Relaxed structures: Fm-3m BaF2(110) on Pnma Ca2Si(011)

3 cells of BaF2(110) on 1 of Ca2Si(011), with [1-1-2] along [100]; the film is strained by +0.7% and −4.3% in the plane and +1.7% along its normal. The learned potential PET-MAD placed the film on the substrate, for up to three pairs of terminations. DFT then relaxed up to 6 Å on each side of the interface, with the rest of the substrate held and the rest of the film rigid, and the same atoms of each slab alone.

The interface (27 Ba, 48 Ca, 54 F and 24 Si atoms), relaxed in r2SCAN+rVV10:
153
Lattice="7.5898 0 0 0 10.2027 0 0 0 57.6" pbc="T T F"
Ca 3.218 3.831 6.914
Ca 0.566 8.937 6.922
Ca 6.279 1.594 7.611
Ca 5.104 6.696 7.612
Si 1.706 1.427 7.862
Si 2.087 6.526 7.86
Ca 0.838 4.049 9.035
Si 5.488 4.102 8.99
Ca 2.957 9.148 9.03
Si 5.892 9.206 8.991
Ca 3.777 2.068 10.256
Ca 0.018 7.175 10.26
Ca 0.188 0.818 10.734
Ca 3.606 5.918 10.733
Ca 6.418 3.941 11.864
Ca 4.967 9.042 11.864
Si 1.874 3.711 11.987
Si 1.921 8.812 11.987
Si 5.669 1.395 13.225
Si 5.716 6.496 13.225
Ca 2.623 1.166 13.347
Ca 1.172 6.267 13.347
Ca 3.94 4.253 14.424
Ca 7.444 9.355 14.424
Ca 0.145 3.12 15.029
Ca 3.65 8.221 15.029
Ca 4.967 1.106 16.105
Ca 6.418 6.207 16.105
Si 1.921 0.877 16.228
Si 1.874 5.978 16.228
Si 5.669 3.662 17.466
Si 5.716 8.763 17.466
Ca 2.623 3.432 17.589
Ca 1.172 8.534 17.589
Ca 7.444 1.419 18.665
Ca 3.94 6.52 18.665
Ca 3.65 0.285 19.271
Ca 0.145 5.386 19.271
Ca 4.967 3.373 20.347
Ca 6.418 8.474 20.347
Si 1.921 3.143 20.469
Si 1.874 8.245 20.469
Si 5.716 0.827 21.707
Si 5.669 5.928 21.707
Ca 1.172 0.598 21.83
Ca 2.623 5.699 21.83
Ca 7.444 3.685 22.906
Ca 3.94 8.787 22.906
Ca 3.65 2.552 23.512
Ca 0.145 7.653 23.512
Ca 6.418 0.538 24.588
Ca 4.967 5.639 24.588
Si 1.874 0.309 24.711
Si 1.921 5.41 24.711
Si 5.716 3.094 25.948
Si 5.669 8.195 25.948
Ca 1.194 2.874 26.07
Ca 2.588 7.986 26.068
Ca 7.407 5.989 27.197
Ca 3.926 0.857 27.295
Ca 3.779 4.759 27.628
Ca 0.041 9.913 27.75
Ca 6.638 2.806 28.841
Ca 4.747 7.935 28.833
Si 1.992 2.69 28.994
Si 1.82 7.877 29.009
Si 5.499 0.315 29.992
Si 5.817 5.388 30.055
Ca 1.486 5.297 30.233
Ca 2.328 0.161 30.71
Ca 4.214 3.167 31.038
Ca 7.17 7.746 31.07
F 2.822 4.404 32.387
F 0.876 6.321 32.425
Ba 3.511 7.022 32.633
Ba 0.334 3.497 32.764
F 3.143 9.631 32.82
F 0.734 0.95 32.853
F 5.365 2.822 32.998
F 5.988 7.925 33.008
Ba 5.723 0.265 33.103
F 1.825 2.857 35.008
F 4.494 6.235 35.015
F 2.015 7.748 34.998
Ba 1.929 0.185 35.065
F 6.926 4.362 35.06
Ba 7.098 6.955 35.101
F 4.391 1.07 35.244
Ba 4.325 3.667 35.164
F 7.045 9.554 35.243
F 0.672 1.011 37.326
F 5.673 2.837 37.309
Ba 0.627 3.59 37.313
F 0.685 6.199 37.329
Ba 3.209 7.028 37.291
F 5.755 7.765 37.292
F 3.18 9.602 37.332
Ba 5.721 0.197 37.358
F 3.143 4.422 37.358
Ba 1.921 0.204 39.543
F 4.457 1.008 39.543
F 1.916 2.802 39.542
Ba 4.451 3.605 39.543
F 6.987 4.409 39.543
F 4.446 6.203 39.542
Ba 6.981 7.006 39.543
F 1.927 7.809 39.543
F 6.976 9.604 39.542
Ba 5.716 0.204 41.757
F 0.662 1.008 41.757
F 5.711 2.802 41.757
Ba 0.656 3.605 41.757
F 3.192 4.409 41.757
F 0.651 6.203 41.757
Ba 3.186 7.006 41.757
F 5.722 7.809 41.757
F 3.181 9.604 41.757
Ba 1.921 0.204 43.971
F 4.457 1.008 43.971
F 1.916 2.802 43.971
Ba 4.451 3.605 43.971
F 6.987 4.409 43.971
F 4.446 6.203 43.971
Ba 6.981 7.006 43.971
F 1.927 7.809 43.971
F 6.976 9.604 43.971
Ba 5.716 0.202 46.176
F 0.668 0.995 46.206
F 5.71 2.813 46.205
Ba 0.656 3.603 46.176
F 3.198 4.396 46.206
F 0.65 6.214 46.205
Ba 3.186 7.004 46.176
F 5.728 7.797 46.206
F 3.18 9.615 46.205
F 4.472 0.997 48.403
F 1.906 2.811 48.401
F 7.002 4.398 48.403
F 4.436 6.211 48.401
F 1.942 7.799 48.403
F 6.966 9.612 48.401
Ba 1.921 0.202 48.477
Ba 4.451 3.602 48.477
Ba 6.981 7.003 48.477
Ba 5.719 0.2 50.506
Ba 0.659 3.601 50.506
Ba 3.189 7.002 50.506
F 0.573 1.04 50.593
F 5.811 2.76 50.589
F 3.102 4.441 50.593
F 0.751 6.161 50.589
F 5.632 7.842 50.593
F 3.281 9.562 50.589

The strained slab of Fm-3m BaF2(110) alone (27 Ba and 54 F atoms), relaxed in r2SCAN+rVV10:
81
Lattice="7.5898 0 0 0 10.2027 0 0 0 30.72" pbc="T T F"
F 0.566 1.047 6.526
F 5.808 2.765 6.53
F 3.097 4.448 6.526
F 0.746 6.166 6.527
F 5.628 7.849 6.523
F 3.275 9.568 6.529
Ba 5.713 0.207 6.611
Ba 0.654 3.607 6.611
Ba 3.185 7.008 6.61
Ba 1.916 0.207 8.64
Ba 4.447 3.608 8.642
Ba 6.977 7.009 8.637
F 4.466 1.003 8.715
F 1.901 2.816 8.717
F 6.997 4.405 8.715
F 4.432 6.217 8.716
F 1.937 7.805 8.714
F 6.961 9.618 8.716
Ba 5.711 0.207 10.943
F 0.664 1.001 10.914
F 5.704 2.819 10.914
Ba 0.651 3.609 10.943
F 3.194 4.402 10.914
F 0.645 6.22 10.915
Ba 3.18 7.009 10.942
F 5.724 7.802 10.914
F 3.175 9.621 10.915
Ba 1.917 0.21 13.148
F 4.453 1.014 13.148
F 1.912 2.809 13.147
Ba 4.447 3.611 13.148
F 6.983 4.415 13.148
F 4.442 6.21 13.147
Ba 6.977 7.012 13.148
F 1.923 7.816 13.148
F 6.972 9.61 13.147
Ba 5.712 0.21 15.362
F 0.658 1.014 15.362
F 5.707 2.809 15.361
Ba 0.652 3.611 15.362
F 3.188 4.415 15.362
F 0.647 6.21 15.361
Ba 3.182 7.012 15.362
F 5.718 7.816 15.362
F 3.177 9.61 15.361
Ba 1.917 0.21 17.576
F 4.453 1.014 17.576
F 1.912 2.809 17.575
Ba 4.447 3.611 17.576
F 6.983 4.415 17.576
F 4.442 6.21 17.575
Ba 6.977 7.012 17.576
F 1.923 7.816 17.576
F 6.972 9.61 17.575
Ba 5.712 0.208 19.781
F 0.664 1.001 19.81
F 5.706 2.819 19.81
Ba 0.652 3.609 19.781
F 3.194 4.402 19.81
F 0.646 6.22 19.81
Ba 3.182 7.01 19.781
F 5.724 7.803 19.81
F 3.176 9.621 19.81
F 4.468 1.004 22.008
F 1.902 2.817 22.006
F 6.997 4.404 22.008
F 4.431 6.218 22.006
F 1.937 7.805 22.008
F 6.962 9.618 22.006
Ba 1.917 0.208 22.082
Ba 4.447 3.609 22.082
Ba 6.977 7.01 22.082
Ba 5.714 0.207 24.11
Ba 0.654 3.607 24.11
Ba 3.184 7.008 24.11
F 0.568 1.047 24.197
F 5.806 2.766 24.193
F 3.098 4.448 24.197
F 0.747 6.167 24.193
F 5.628 7.848 24.197
F 3.276 9.568 24.193
